Relaxed crystal structures

CsLa3O4F2 (P-3m1), relaxed in r2SCAN+rVV10:
{"group": "P-3m1", "cell": {"a": 4.028, "c": 12.988}, "sites": [["Cs", "1a", 0, 0, 0], ["La", "1b", 0, 0, 0.5], ["La", "2d", "1/3", "2/3", 0.2618], ["O", "2d", "1/3", "2/3", 0.4304], ["O", "2c", 0, 0, 0.2884], ["F", "2d", "1/3", "2/3", 0.8633]]}

CsLuF4 (P-3m1), relaxed in r2SCAN+rVV10:
{"group": "P-3m1", "cell": {"a": 3.951, "c": 15.49}, "sites": [["Cs", "1a", 0, 0, 0], ["Cs", "1b", 0, 0, 0.5], ["Lu", "2d", "1/3", "2/3", 0.2504], ["F", "2d", "1/3", "2/3", 0.1143], ["F", "2d", "1/3", "2/3", 0.3863], ["F", "2c", 0, 0, 0.2772], ["F", "2d", "1/3", "2/3", 0.7761]]}

CsBiF4 (P-3m1), relaxed in r2SCAN+rVV10:
{"group": "P-3m1", "cell": {"a": 4.169, "c": 15.501}, "sites": [["Cs", "1a", 0, 0, 0], ["Cs", "1b", 0, 0, 0.5], ["Bi", "2d", "1/3", "2/3", 0.2504], ["F", "2d", "1/3", "2/3", 0.1062], ["F", "2d", "1/3", "2/3", 0.394], ["F", "2c", 0, 0, 0.2792], ["F", "2d", "1/3", "2/3", 0.7776]]}

CsPb2F5 (P-3m1), relaxed in r2SCAN+rVV10:
{"group": "P-3m1", "cell": {"a": 4.202, "c": 10.491}, "sites": [["Cs", "1a", 0, 0, 0], ["Pb", "2d", "1/3", "2/3", 0.3647], ["F", "2d", "1/3", "2/3", 0.1555], ["F", "2d", "1/3", "2/3", 0.6738], ["F", "1b", 0, 0, 0.5]]}

CsLuO2 (P-3m1), relaxed in r2SCAN+rVV10:
{"group": "P-3m1", "cell": {"a": 3.429, "c": 6.889}, "sites": [["Cs", "1b", 0, 0, 0.5], ["Lu", "1a", 0, 0, 0], ["O", "2d", "1/3", "2/3", 0.1626]]}

CsBi2F7 (P-3m1), relaxed in r2SCAN+rVV10:
{"group": "P-3m1", "cell": {"a": 4.052, "c": 11.186}, "sites": [["Cs", "1a", 0, 0, 0], ["Bi", "2d", "1/3", "2/3", 0.3446], ["F", "2d", "1/3", "2/3", 0.1553], ["F", "2c", 0, 0, 0.2714], ["F", "2d", "1/3", "2/3", 0.6336], ["F", "1b", 0, 0, 0.5]]}

Cs2PbF6 (Fm-3m), relaxed in r2SCAN+rVV10:
{"group": "Fm-3m", "cell": {"a": 9.083}, "sites": [["Cs", "8c", 0.25, 0.25, 0.25], ["Pb", "4a", 0, 0, 0], ["F", "24e", 0.2282, 0, 0]]}

Cs2PbF6 (P63mc), relaxed in r2SCAN+rVV10:
{"group": "P6_3mc", "cell": {"a": 6.418, "c": 10.016}, "sites": [["Cs", "2b", "1/3", "2/3", 0.89], ["Cs", "2a", 0, 0, 0.6226], ["Pb", "2b", "1/3", "2/3", 0.281], ["F", "6c", 0.1739, 0.8261, 0.3881], ["F", "6c", 0.4837, 0.5163, 0.1573]]}
